Relaxed structures from a DFT study of Ir substituting for Al at the coincidence interface of IrAl(110) with Ta-terminated WC-type TaN(0001)

They can include metastable forms and reference structures, such as a clean host or a free molecule. Learned potentials proposed many of the starting structures, and made any amorphous part.

A periodic cell (Al53Ir55N48Ta64), relaxed in r2SCAN with the first 50 atoms held:
220
Lattice="8.9807 4.2335 0 -8.9807 8.4671 0 -0.5475 1.3397 24.128" pbc="T T T"
Ir -3.8 4.729 0.184
Ir -0.781 4.679 0.174
Ir 2.305 4.663 0.249
Al 0.721 6.828 0.224
Al 3.76 6.801 0.234
Al -5.242 6.853 0.241
Al -2.272 6.851 0.223
Ir -0.743 9.007 0.238
Ir 2.211 8.989 0.209
Al -2.178 2.548 0.258
Al 0.869 2.566 0.292
Al 3.873 2.607 0.28
Ir 5.349 4.683 0.311
Ir 8.356 4.711 0.299
Ir -6.637 8.971 0.268
Ir -3.69 8.994 0.253
Al -2.155 11.092 0.263
Al 0.787 11.089 0.253
N 6.431 4.882 20.532
N 3.621 5.139 20.525
N 0.834 5.423 20.512
N -1.95 5.707 20.502
N -4.744 5.977 20.511
N 5.324 7.54 20.527
N 2.542 7.819 20.501
N -0.244 8.087 20.492
N -3.048 8.346 20.498
N -5.87 8.606 20.514
N 1.433 10.465 20.53
N -1.383 10.711 20.544
N 0.279 13.097 20.529
N 1.943 2.751 20.558
N -0.867 3.027 20.556
N -4.211 10.957 20.553
Ta -1.684 7.385 21.946
Ta 0.398 1.987 22.042
Ta 4.907 4.146 22.007
Ta 2.093 4.402 21.99
Ta -0.686 4.708 21.983
Ta -3.432 4.993 21.979
Ta 6.559 6.486 22.028
Ta 3.816 6.78 21.996
Ta 1.089 7.094 21.966
Ta -4.498 7.653 21.966
Ta -7.346 7.911 21.991
Ta 2.78 9.493 21.986
Ta -0.026 9.739 22.005
Ta -2.857 9.975 22.02
Ta -5.717 10.211 22.03
Ta -1.227 12.38 22.002
Al -2.227 4.705 2.301
Al 0.778 4.707 2.308
Al 0.776 8.95 2.348
Al 3.761 8.943 2.322
Ir -0.696 2.59 2.404
Ir 2.309 2.585 2.434
Al 3.791 4.712 2.355
Al 6.798 4.715 2.396
Ir -6.696 6.847 2.421
Ir -3.714 6.84 2.387
Ir -0.727 6.828 2.365
Ir 2.269 6.828 2.366
Ir 5.274 6.829 2.384
Al -8.168 8.951 2.41
Al -5.18 8.955 2.4
Al -2.201 8.954 2.376
Ir -0.695 11.074 2.45
Ir -3.679 11.06 2.454
Al -2.202 2.607 4.486
Al 0.796 2.607 4.509
Al 3.793 2.603 4.53
Ir -3.703 4.724 4.469
Ir -0.706 4.722 4.47
Ir 2.289 4.719 4.49
Ir 5.282 4.721 4.516
Ir 8.277 4.724 4.537
Al -5.201 6.839 4.505
Al -2.208 6.835 4.48
Al 0.788 6.832 4.468
Al 3.782 6.836 4.471
Ir -3.698 8.949 4.526
Ir -0.705 8.947 4.506
Ir -6.693 8.955 4.542
Ir 2.285 8.953 4.484
Al -2.198 11.069 4.536
Al 0.788 11.072 4.528
Ir -0.704 2.617 6.606
Ir 2.286 2.611 6.635
Al -2.195 4.729 6.584
Al 0.799 4.728 6.597
Al 3.791 4.726 6.626
Al 6.771 4.725 6.638
Ir -6.701 6.842 6.627
Ir -3.698 6.848 6.597
Ir -0.7 6.844 6.582
Ir 2.296 6.843 6.578
Ir 5.285 6.849 6.581
Al -5.205 8.958 6.648
Al -2.206 8.96 6.634
Al 0.794 8.96 6.607
Al 3.795 8.964 6.586
Ir -3.703 11.07 6.642
Ir -0.715 11.069 6.644
Al -8.21 8.958 6.663
Al -2.201 2.615 8.733
Ir 2.292 4.749 8.712
Ir 8.245 4.745 8.743
Ir -3.68 4.752 8.653
Ir -0.685 4.752 8.675
Ir 5.265 4.751 8.714
Al -2.181 6.853 8.72
Al 0.823 6.851 8.711
Al 3.811 6.864 8.721
Ir -3.715 8.956 8.729
Ir -0.695 8.951 8.706
Ir 2.307 8.954 8.675
Al 0.783 2.619 8.776
Al 3.762 2.613 8.804
Al -5.196 6.848 8.76
Ir -6.718 8.957 8.753
Al -2.236 11.102 8.831
Al 0.765 11.082 8.809
Al -2.14 4.81 10.849
Ir -3.636 6.843 10.815
Ir -0.609 6.866 10.831
Ir 5.33 7.01 10.828
Al 0.882 8.937 10.817
Al 3.861 9.007 10.828
Ir -0.761 2.715 10.862
Ir 2.211 2.663 10.924
Al 0.811 4.77 10.877
Al 3.831 4.777 10.874
Ir -6.692 6.802 10.872
Ir 2.361 6.886 10.858
Al -5.265 8.92 10.887
Al -2.175 8.906 10.853
Al -8.336 8.973 10.893
Ir -3.795 10.997 10.937
Ir -0.775 10.994 10.93
Ir 6.654 4.751 11.248
Ta 0.532 2.075 13.245
Ta -3.514 4.93 13.243
Ta 6.684 6.549 13.208
Ta 3.839 6.76 13.215
Ta 0.964 7.005 13.204
Ta -1.863 7.269 13.223
Ta 5.035 4.168 13.299
Ta 2.213 4.465 13.26
Ta -0.663 4.699 13.252
Ta -4.608 7.562 13.252
Ta -7.333 7.893 13.279
Ta 2.65 9.418 13.255
Ta -0.139 9.726 13.252
Ta -2.89 9.999 13.272
Ta -5.646 10.277 13.272
Ta -1.105 12.402 13.311
N 1.993 2.787 14.725
N -0.824 3.035 14.716
N 6.492 4.894 14.74
N 3.673 5.156 14.745
N 0.841 5.415 14.72
N -1.989 5.664 14.719
N -4.799 5.923 14.72
N 5.329 7.511 14.701
N 2.506 7.768 14.685
N -0.307 8.043 14.687
N -3.1 8.318 14.727
N -5.88 8.607 14.75
N 1.394 10.444 14.725
N -8.66 8.886 14.768
N -1.388 10.713 14.751
N -4.186 10.984 14.754
Ta 1.027 7.081 16.147
Ta 0.483 2.069 16.177
Ta 4.975 4.179 16.186
Ta 2.161 4.444 16.168
Ta -0.654 4.702 16.158
Ta -3.465 4.96 16.155
Ta 6.653 6.559 16.165
Ta 3.839 6.817 16.155
Ta -1.779 7.345 16.153
Ta -4.581 7.613 16.168
Ta -7.379 7.885 16.184
Ta 2.71 9.461 16.158
Ta -0.089 9.729 16.168
Ta -2.889 9.996 16.178
Ta -5.694 10.268 16.185
Ta -1.197 12.384 16.192
N 1.968 2.773 17.639
N -0.841 3.035 17.631
N 6.46 4.89 17.64
N 3.65 5.151 17.632
N 0.842 5.415 17.617
N -1.964 5.678 17.611
N -4.768 5.944 17.614
N 5.333 7.53 17.62
N 2.529 7.796 17.61
N -0.274 8.063 17.608
N -3.08 8.329 17.617
N -5.885 8.595 17.631
N -8.691 8.862 17.642
N 1.41 10.446 17.623
N -1.395 10.711 17.634
N -4.202 10.974 17.64
Ta 0.466 2.062 19.098
Ta 4.956 4.174 19.097
Ta 2.148 4.438 19.085
Ta -0.654 4.705 19.075
Ta -3.454 4.974 19.07
Ta 6.639 6.559 19.089
Ta 3.837 6.824 19.075
Ta 1.039 7.093 19.061
Ta -1.761 7.36 19.058
Ta -4.567 7.625 19.072
Ta -7.379 7.889 19.089
Ta 2.726 9.477 19.072
Ta -0.077 9.743 19.079
Ta -2.887 10.003 19.088
Ta -5.701 10.265 19.096
Ta -1.212 12.382 19.098

A periodic cell (Al53Ir55N48Ta64), relaxed in r2SCAN with the first 50 atoms held:
220
Lattice="8.9807 4.2335 0 -8.9807 8.4671 0 -0.5475 1.3397 24.128" pbc="T T T"
Ir -3.8 4.729 0.184
Ir -0.781 4.679 0.174
Ir 2.305 4.663 0.249
Al 0.721 6.828 0.224
Al 3.76 6.801 0.234
Al -5.242 6.853 0.241
Al -2.272 6.851 0.223
Ir -0.743 9.007 0.238
Ir 2.211 8.989 0.209
Al -2.178 2.548 0.258
Al 0.869 2.566 0.292
Al 3.873 2.607 0.28
Ir 5.349 4.683 0.311
Ir 8.356 4.711 0.299
Ir -6.637 8.971 0.268
Ir -3.69 8.994 0.253
Al -2.155 11.092 0.263
Al 0.787 11.089 0.253
N 6.431 4.882 20.532
N 3.621 5.139 20.525
N 0.834 5.423 20.512
N -1.95 5.707 20.502
N -4.744 5.977 20.511
N 5.324 7.54 20.527
N 2.542 7.819 20.501
N -0.244 8.087 20.492
N -3.048 8.346 20.498
N -5.87 8.606 20.514
N 1.433 10.465 20.53
N -1.383 10.711 20.544
N 0.279 13.097 20.529
N 1.943 2.751 20.558
N -0.867 3.027 20.556
N -4.211 10.957 20.553
Ta -1.684 7.385 21.946
Ta 0.398 1.987 22.042
Ta 4.907 4.146 22.007
Ta 2.093 4.402 21.99
Ta -0.686 4.708 21.983
Ta -3.432 4.993 21.979
Ta 6.559 6.486 22.028
Ta 3.816 6.78 21.996
Ta 1.089 7.094 21.966
Ta -4.498 7.653 21.966
Ta -7.346 7.911 21.991
Ta 2.78 9.493 21.986
Ta -0.026 9.739 22.005
Ta -2.857 9.975 22.02
Ta -5.717 10.211 22.03
Ta -1.227 12.38 22.002
Al -2.235 4.689 2.3
Al 0.771 4.692 2.306
Al 0.768 8.932 2.349
Al 3.751 8.925 2.322
Ir -0.704 2.574 2.403
Ir 2.302 2.569 2.433
Al 3.784 4.696 2.356
Al 6.792 4.697 2.396
Ir -6.703 6.829 2.423
Ir -3.722 6.824 2.39
Ir -0.736 6.812 2.365
Ir 2.261 6.812 2.367
Ir 5.267 6.813 2.384
Al -8.176 8.934 2.41
Al -5.187 8.938 2.4
Al -2.208 8.937 2.378
Ir -0.703 11.056 2.45
Ir -3.686 11.042 2.456
Al -2.218 2.577 4.484
Al 0.781 2.578 4.505
Al 3.777 2.575 4.528
Ir -3.72 4.693 4.472
Ir -0.725 4.694 4.467
Ir 2.272 4.693 4.487
Ir 5.27 4.692 4.516
Ir 8.263 4.693 4.534
Al -5.218 6.807 4.511
Al -2.226 6.806 4.484
Al 0.769 6.804 4.468
Al 3.766 6.806 4.471
Ir -6.706 8.923 4.54
Ir -3.716 8.919 4.533
Ir -0.723 8.917 4.508
Ir 2.268 8.922 4.488
Al -2.211 11.039 4.538
Al 0.775 11.039 4.529
Ir -0.728 2.577 6.597
Ir 2.263 2.575 6.625
Al -2.218 4.689 6.58
Al 0.77 4.688 6.592
Al 3.765 4.686 6.615
Al 6.757 4.683 6.641
Ir -6.725 6.793 6.635
Ir -3.727 6.801 6.607
Ir -0.725 6.806 6.583
Ir 2.271 6.803 6.58
Ir 5.265 6.801 6.586
Al -8.219 8.915 6.65
Al -2.233 8.916 6.635
Al 0.768 8.919 6.619
Al 3.768 8.92 6.592
Ir -3.727 11.034 6.645
Ir -0.732 11.025 6.644
Al -5.241 8.915 6.661
Al -2.223 2.576 8.738
Ir -3.707 4.673 8.664
Ir -0.722 4.704 8.666
Ir 2.267 4.699 8.697
Ir 5.243 4.691 8.733
Ir 8.216 4.692 8.721
Al -2.219 6.796 8.73
Al 0.785 6.801 8.71
Al 3.782 6.801 8.719
Ir -3.751 8.905 8.736
Ir -0.74 8.895 8.714
Ir 2.279 8.896 8.688
Al 0.748 2.555 8.755
Al 3.734 2.558 8.795
Al -5.238 6.796 8.779
Ir -6.756 8.92 8.753
Al -2.264 11.02 8.809
Al 0.731 11.048 8.838
Ir -0.733 2.693 10.844
Ir -3.684 6.752 10.818
Ir -0.659 6.799 10.826
Ir 2.33 6.815 10.849
Al 0.828 8.854 10.823
Al 3.853 8.899 10.827
Ir 2.158 2.622 10.89
Al -2.185 4.718 10.853
Al 0.781 4.736 10.864
Al 3.73 4.695 10.885
Al 6.765 4.703 10.885
Ir 5.28 6.829 10.873
Al -2.277 8.836 10.862
Al -5.337 8.887 10.885
Ir -0.844 10.888 10.926
Ir 2.245 10.929 10.895
Ir -3.838 11.043 10.937
Ir -8.39 8.874 11.233
Ta 0.545 2.102 13.221
Ta -0.667 4.707 13.249
Ta -3.511 4.942 13.246
Ta 6.689 6.539 13.23
Ta 3.821 6.776 13.216
Ta 0.962 7.021 13.21
Ta -1.839 7.29 13.232
Ta 5.059 4.229 13.276
Ta 2.195 4.48 13.262
Ta -4.562 7.609 13.262
Ta -7.278 7.924 13.3
Ta 2.667 9.454 13.253
Ta -0.11 9.755 13.255
Ta -2.848 10.037 13.27
Ta -5.621 10.314 13.257
Ta -1.111 12.407 13.303
N 2.003 2.802 14.727
N -0.822 3.043 14.712
N 3.675 5.174 14.734
N 0.84 5.426 14.724
N -1.983 5.677 14.718
N -4.784 5.947 14.722
N 5.335 7.521 14.697
N 2.511 7.789 14.686
N -0.294 8.06 14.701
N -3.077 8.35 14.73
N -8.649 8.889 14.744
N 1.415 10.457 14.738
N -1.371 10.739 14.749
N -4.167 11.017 14.733
N 6.503 4.916 14.754
N -5.851 8.638 14.761
Ta 1.034 7.094 16.15
Ta 0.491 2.08 16.173
Ta 4.982 4.196 16.18
Ta 2.166 4.455 16.167
Ta -0.648 4.712 16.158
Ta -3.458 4.974 16.155
Ta 6.659 6.57 16.166
Ta 3.845 6.831 16.156
Ta -1.77 7.361 16.156
Ta -4.568 7.631 16.172
Ta -7.365 7.899 16.185
Ta 2.721 9.474 16.162
Ta -0.078 9.742 16.167
Ta -2.879 10.016 16.178
Ta -5.681 10.287 16.179
Ta -1.188 12.398 16.189
N 1.974 2.782 17.636
N -0.836 3.042 17.629
N 6.466 4.898 17.641
N 3.655 5.159 17.63
N 0.846 5.423 17.618
N -1.959 5.687 17.611
N -4.761 5.955 17.616
N 5.338 7.539 17.62
N 2.534 7.805 17.611
N -0.269 8.073 17.609
N -3.072 8.341 17.618
N -5.877 8.608 17.632
N -8.685 8.871 17.639
N 1.417 10.456 17.625
N -1.387 10.721 17.633
N -4.196 10.987 17.638
Ta 0.469 2.066 19.096
Ta 4.959 4.18 19.095
Ta 2.151 4.443 19.084
Ta -0.651 4.709 19.075
Ta -3.451 4.979 19.071
Ta 6.642 6.563 19.089
Ta 3.84 6.829 19.075
Ta 1.042 7.097 19.062
Ta -1.757 7.365 19.058
Ta -4.563 7.63 19.072
Ta -7.375 7.894 19.089
Ta 2.73 9.482 19.073
Ta -0.073 9.748 19.079
Ta -2.883 10.009 19.088
Ta -5.697 10.271 19.094
Ta -1.209 12.387 19.097

A periodic cell (Al53Ir55N48Ta64), relaxed in r2SCAN with the first 50 atoms held:
220
Lattice="8.9807 4.2335 0 -8.9807 8.4671 0 -0.5475 1.3397 24.128" pbc="T T T"
Ir -3.8 4.729 0.184
Ir -0.781 4.679 0.174
Ir 2.305 4.663 0.249
Al 0.721 6.828 0.224
Al 3.76 6.801 0.234
Al -5.242 6.853 0.241
Al -2.272 6.851 0.223
Ir -0.743 9.007 0.238
Ir 2.211 8.989 0.209
Al -2.178 2.548 0.258
Al 0.869 2.566 0.292
Al 3.873 2.607 0.28
Ir 5.349 4.683 0.311
Ir 8.356 4.711 0.299
Ir -6.637 8.971 0.268
Ir -3.69 8.994 0.253
Al -2.155 11.092 0.263
Al 0.787 11.089 0.253
N 6.431 4.882 20.532
N 3.621 5.139 20.525
N 0.834 5.423 20.512
N -1.95 5.707 20.502
N -4.744 5.977 20.511
N 5.324 7.54 20.527
N 2.542 7.819 20.501
N -0.244 8.087 20.492
N -3.048 8.346 20.498
N -5.87 8.606 20.514
N 1.433 10.465 20.53
N -1.383 10.711 20.544
N 0.279 13.097 20.529
N 1.943 2.751 20.558
N -0.867 3.027 20.556
N -4.211 10.957 20.553
Ta -1.684 7.385 21.946
Ta 0.398 1.987 22.042
Ta 4.907 4.146 22.007
Ta 2.093 4.402 21.99
Ta -0.686 4.708 21.983
Ta -3.432 4.993 21.979
Ta 6.559 6.486 22.028
Ta 3.816 6.78 21.996
Ta 1.089 7.094 21.966
Ta -4.498 7.653 21.966
Ta -7.346 7.911 21.991
Ta 2.78 9.493 21.986
Ta -0.026 9.739 22.005
Ta -2.857 9.975 22.02
Ta -5.717 10.211 22.03
Ta -1.227 12.38 22.002
Al -2.219 4.721 2.303
Al 0.786 4.724 2.308
Al 0.786 8.969 2.347
Al 3.77 8.96 2.322
Ir -0.689 2.608 2.405
Ir 2.317 2.604 2.432
Al 3.798 4.73 2.356
Al 6.805 4.734 2.397
Ir -0.718 6.845 2.366
Ir 2.276 6.845 2.366
Ir 5.282 6.847 2.384
Ir -6.686 6.865 2.417
Ir -3.703 6.858 2.387
Al -8.161 8.971 2.41
Al -5.172 8.974 2.398
Al -2.193 8.974 2.374
Ir -0.687 11.095 2.449
Ir -3.67 11.08 2.454
Al -2.186 2.638 4.492
Al 0.811 2.638 4.512
Al 3.807 2.637 4.529
Ir -0.688 4.749 4.475
Ir 2.303 4.749 4.49
Ir -3.683 4.755 4.471
Ir 5.298 4.755 4.519
Ir 8.289 4.759 4.54
Al -5.183 6.871 4.499
Al -2.188 6.865 4.479
Al 0.805 6.864 4.467
Al 3.799 6.868 4.473
Ir -6.675 8.989 4.534
Ir -3.679 8.982 4.523
Ir -0.688 8.982 4.502
Ir 2.303 8.987 4.48
Al -2.184 11.105 4.536
Al 0.806 11.108 4.523
Ir -0.68 2.654 6.623
Ir 2.308 2.651 6.634
Al -2.165 4.773 6.588
Al 0.828 4.771 6.612
Al 3.805 4.771 6.622
Ir -6.671 6.897 6.611
Ir -3.67 6.892 6.592
Ir -0.671 6.888 6.579
Ir 2.319 6.891 6.572
Ir 5.311 6.894 6.59
Al -5.178 9.006 6.643
Al -2.179 9.006 6.621
Al 0.825 9.01 6.597
Al 3.821 9.009 6.586
Ir -3.685 11.118 6.643
Ir -0.692 11.123 6.641
Al 6.783 4.771 6.656
Al -8.177 9.004 6.652
Ir -3.637 4.809 8.659
Ir -0.657 4.808 8.691
Ir 2.318 4.814 8.707
Ir 5.292 4.807 8.733
Al -5.15 6.913 8.742
Al -2.139 6.909 8.713
Al 0.86 6.922 8.71
Al 3.834 6.911 8.717
Ir -6.685 9.019 8.739
Ir -3.67 9.015 8.718
Ir -0.662 9.014 8.691
Ir 2.34 9.043 8.652
Al -2.165 2.683 8.757
Al 0.812 2.678 8.794
Al 3.783 2.695 8.815
Ir 8.28 4.782 8.762
Al -2.206 11.139 8.819
Al 0.806 11.14 8.789
Ir -6.63 6.899 10.834
Ir -3.564 6.924 10.818
Ir -0.569 6.948 10.837
Ir 5.31 7.045 10.839
Ir 2.409 7.093 10.813
Al -2.109 8.992 10.828
Al 0.904 9.06 10.804
Al 3.915 9.117 10.829
Ir 2.253 2.642 10.937
Ir -0.71 2.755 10.907
Al 6.663 4.832 10.902
Al -2.102 4.854 10.868
Al 0.902 4.857 10.866
Al -8.244 9.016 10.897
Al -5.173 8.982 10.874
Ir -3.761 11.085 10.93
Ir -0.735 11.106 10.937
Ir 3.754 4.867 11.256
Ta -3.516 4.917 13.245
Ta 6.673 6.53 13.233
Ta 3.834 6.759 13.197
Ta 0.985 6.984 13.198
Ta -1.873 7.241 13.206
Ta -4.652 7.527 13.248
Ta 2.636 9.394 13.244
Ta 0.513 2.039 13.263
Ta 5.051 4.159 13.314
Ta 2.186 4.393 13.293
Ta -0.641 4.69 13.251
Ta -7.373 7.84 13.269
Ta -0.159 9.68 13.263
Ta -2.921 9.984 13.256
Ta -5.677 10.234 13.279
Ta -1.15 12.389 13.298
N 1.977 2.755 14.75
N -0.833 3.019 14.714
N 3.665 5.13 14.734
N 0.84 5.396 14.736
N -1.991 5.653 14.714
N -4.811 5.904 14.719
N 5.325 7.499 14.706
N 2.5 7.748 14.689
N -0.317 8.02 14.681
N -3.115 8.296 14.704
N -5.902 8.574 14.75
N 1.373 10.413 14.723
N -1.408 10.703 14.735
N 6.483 4.891 14.769
N -8.687 8.855 14.76
N -4.198 10.959 14.757
Ta 1.02 7.066 16.145
Ta -1.788 7.331 16.146
Ta 0.471 2.05 16.186
Ta 4.968 4.165 16.192
Ta 2.154 4.426 16.18
Ta -0.66 4.69 16.16
Ta -3.473 4.948 16.153
Ta 6.645 6.548 16.171
Ta 3.833 6.804 16.155
Ta -4.591 7.596 16.165
Ta -7.392 7.865 16.181
Ta 2.701 9.444 16.155
Ta -0.101 9.713 16.164
Ta -2.9 9.981 16.176
Ta -5.703 10.247 16.186
Ta -1.21 12.369 16.193
N 1.962 2.76 17.642
N -0.847 3.026 17.635
N 6.455 4.88 17.645
N 3.646 5.142 17.634
N 0.836 5.406 17.621
N -1.969 5.669 17.61
N -4.774 5.934 17.612
N 5.327 7.522 17.622
N 2.523 7.786 17.61
N -0.281 8.053 17.605
N -3.086 8.317 17.613
N -5.893 8.582 17.63
N -8.699 8.849 17.643
N 1.403 10.434 17.62
N -1.402 10.7 17.632
N -4.209 10.962 17.641
Ta 0.462 2.055 19.1
Ta 4.953 4.169 19.099
Ta 2.145 4.432 19.087
Ta -0.657 4.7 19.076
Ta -3.458 4.969 19.07
Ta 6.636 6.554 19.091
Ta 3.834 6.819 19.075
Ta 1.036 7.088 19.061
Ta -1.764 7.355 19.056
Ta -4.57 7.619 19.07
Ta -7.383 7.882 19.089
Ta 2.723 9.471 19.071
Ta -0.081 9.737 19.077
Ta -2.89 9.997 19.087
Ta -5.704 10.258 19.097
Ta -1.216 12.376 19.099

A periodic cell (Al53Ir55N48Ta64), relaxed in r2SCAN with the first 50 atoms held:
220
Lattice="8.9807 4.2335 0 -8.9807 8.4671 0 -0.5475 1.3397 24.128" pbc="T T T"
Ir -3.8 4.729 0.184
Ir -0.781 4.679 0.174
Ir 2.305 4.663 0.249
Al 0.721 6.828 0.224
Al 3.76 6.801 0.234
Al -5.242 6.853 0.241
Al -2.272 6.851 0.223
Ir -0.743 9.007 0.238
Ir 2.211 8.989 0.209
Al -2.178 2.548 0.258
Al 0.869 2.566 0.292
Al 3.873 2.607 0.28
Ir 5.349 4.683 0.311
Ir 8.356 4.711 0.299
Ir -6.637 8.971 0.268
Ir -3.69 8.994 0.253
Al -2.155 11.092 0.263
Al 0.787 11.089 0.253
N 6.431 4.882 20.532
N 3.621 5.139 20.525
N 0.834 5.423 20.512
N -1.95 5.707 20.502
N -4.744 5.977 20.511
N 5.324 7.54 20.527
N 2.542 7.819 20.501
N -0.244 8.087 20.492
N -3.048 8.346 20.498
N -5.87 8.606 20.514
N 1.433 10.465 20.53
N -1.383 10.711 20.544
N 0.279 13.097 20.529
N 1.943 2.751 20.558
N -0.867 3.027 20.556
N -4.211 10.957 20.553
Ta -1.684 7.385 21.946
Ta 0.398 1.987 22.042
Ta 4.907 4.146 22.007
Ta 2.093 4.402 21.99
Ta -0.686 4.708 21.983
Ta -3.432 4.993 21.979
Ta 6.559 6.486 22.028
Ta 3.816 6.78 21.996
Ta 1.089 7.094 21.966
Ta -4.498 7.653 21.966
Ta -7.346 7.911 21.991
Ta 2.78 9.493 21.986
Ta -0.026 9.739 22.005
Ta -2.857 9.975 22.02
Ta -5.717 10.211 22.03
Ta -1.227 12.38 22.002
Al -2.243 4.677 2.3
Al 0.764 4.681 2.305
Al 3.745 8.914 2.323
Ir -0.71 2.562 2.403
Ir 2.296 2.557 2.432
Al 3.779 4.685 2.355
Al 6.786 4.686 2.397
Ir -6.709 6.816 2.422
Ir -3.728 6.811 2.391
Ir -0.744 6.8 2.366
Ir 2.253 6.801 2.365
Ir 5.26 6.801 2.384
Al -8.181 8.921 2.41
Al -5.194 8.925 2.4
Al -2.214 8.925 2.378
Al 0.762 8.921 2.351
Ir -3.692 11.03 2.455
Ir -0.71 11.043 2.45
Al -2.229 2.554 4.484
Al 0.769 2.555 4.502
Al 3.766 2.554 4.525
Ir -3.733 4.671 4.475
Ir -0.738 4.671 4.467
Ir 2.257 4.673 4.482
Ir 5.256 4.673 4.514
Ir 8.252 4.67 4.535
Al -5.229 6.784 4.511
Al -2.241 6.784 4.487
Al 0.755 6.785 4.469
Al 3.752 6.786 4.47
Ir -6.718 8.901 4.539
Ir -3.727 8.897 4.532
Ir -0.739 8.898 4.513
Ir 2.254 8.901 4.488
Al -2.225 11.018 4.537
Al 0.763 11.017 4.531
Ir -0.742 2.537 6.601
Ir 2.244 2.548 6.616
Al -2.238 4.657 6.58
Al 0.753 4.661 6.585
Al 3.742 4.658 6.61
Al 6.739 4.654 6.637
Ir -6.739 6.76 6.633
Ir -3.747 6.766 6.614
Ir -0.75 6.775 6.585
Ir 2.251 6.775 6.575
Ir 5.247 6.771 6.586
Al 0.745 8.888 6.617
Al 3.747 8.889 6.6
Ir -3.746 11.01 6.641
Ir -0.754 11.001 6.649
Al -8.231 8.884 6.654
Al -5.245 8.885 6.652
Al -2.268 8.887 6.652
Al -2.238 2.531 8.735
Ir -3.727 4.626 8.668
Ir -0.743 4.648 8.661
Ir 2.239 4.668 8.684
Ir 5.226 4.659 8.721
Al -2.255 6.759 8.745
Al 0.755 6.758 8.709
Al 3.754 6.764 8.712
Ir 2.241 8.845 8.691
Ir -6.779 8.88 8.729
Ir -0.772 8.862 8.719
Al 0.73 2.535 8.759
Al 3.703 2.51 8.78
Ir 8.204 4.643 8.754
Al -5.271 6.769 8.798
Ir -3.788 8.877 8.754
Al -2.286 10.979 8.814
Al 0.706 10.977 8.813
Al -2.184 4.648 10.842
Ir -3.735 6.676 10.825
Ir -0.696 6.732 10.81
Ir 2.298 6.767 10.847
Al 0.738 8.788 10.823
Al 3.819 8.831 10.818
Ir -0.778 2.567 10.884
Ir 2.187 2.629 10.872
Al 6.668 4.646 10.898
Al 0.738 4.673 10.865
Al 3.71 4.682 10.874
Ir 5.262 6.786 10.864
Al -2.319 8.821 10.874
Al -8.252 8.875 10.893
Ir 2.178 10.812 10.874
Ir -3.891 11.023 10.914
Ir -0.877 10.966 10.946
Ir -5.431 8.799 11.214
Ta 0.548 2.084 13.241
Ta -0.67 4.713 13.246
Ta -3.493 4.961 13.245
Ta 6.68 6.545 13.226
Ta 3.815 6.784 13.216
Ta 0.968 7.034 13.213
Ta -1.801 7.324 13.244
Ta 2.675 9.479 13.246
Ta -5.607 10.347 13.242
Ta 5.05 4.248 13.278
Ta 2.191 4.487 13.256
Ta -4.501 7.64 13.279
Ta -7.277 7.93 13.294
Ta -0.077 9.784 13.258
Ta -2.819 10.069 13.265
Ta -1.091 12.445 13.299
N 2.004 2.808 14.724
N -0.815 3.047 14.706
N 6.506 4.926 14.749
N 3.675 5.183 14.735
N 0.844 5.436 14.72
N -1.972 5.691 14.722
N -4.771 5.953 14.723
N 5.336 7.536 14.694
N 2.517 7.803 14.689
N -0.279 8.083 14.706
N -3.057 8.374 14.743
N -5.842 8.641 14.742
N 1.433 10.481 14.737
N -1.356 10.766 14.739
N -4.159 11.031 14.741
N -8.637 8.904 14.757
Ta 0.496 2.088 16.174
Ta 4.986 4.206 16.18
Ta 2.17 4.464 16.166
Ta -0.643 4.721 16.156
Ta -3.45 4.984 16.156
Ta 6.663 6.579 16.166
Ta 3.849 6.84 16.155
Ta 1.04 7.105 16.15
Ta -1.76 7.372 16.161
Ta -4.558 7.641 16.173
Ta -7.358 7.909 16.183
Ta 2.729 9.482 16.16
Ta -0.069 9.757 16.17
Ta -2.87 10.03 16.177
Ta -5.676 10.296 16.178
Ta -1.181 12.41 16.189
N 1.978 2.788 17.635
N -0.833 3.048 17.629
N 6.469 4.904 17.64
N 3.658 5.166 17.63
N 0.85 5.428 17.616
N -1.954 5.693 17.613
N -4.756 5.961 17.616
N 5.341 7.545 17.619
N 2.538 7.812 17.611
N -0.263 8.082 17.61
N -3.066 8.35 17.62
N -5.872 8.614 17.63
N -8.68 8.878 17.642
N 1.423 10.463 17.625
N -1.382 10.731 17.634
N -4.191 10.994 17.638
Ta 0.471 2.07 19.096
Ta 4.961 4.183 19.095
Ta 2.153 4.446 19.083
Ta -0.649 4.713 19.075
Ta -3.449 4.982 19.071
Ta 6.644 6.566 19.089
Ta 3.842 6.832 19.075
Ta 1.045 7.101 19.062
Ta -1.754 7.369 19.059
Ta -4.56 7.634 19.072
Ta -7.372 7.898 19.089
Ta 2.732 9.486 19.073
Ta -0.07 9.752 19.08
Ta -2.881 10.014 19.088
Ta -5.695 10.274 19.093
Ta -1.207 12.391 19.098
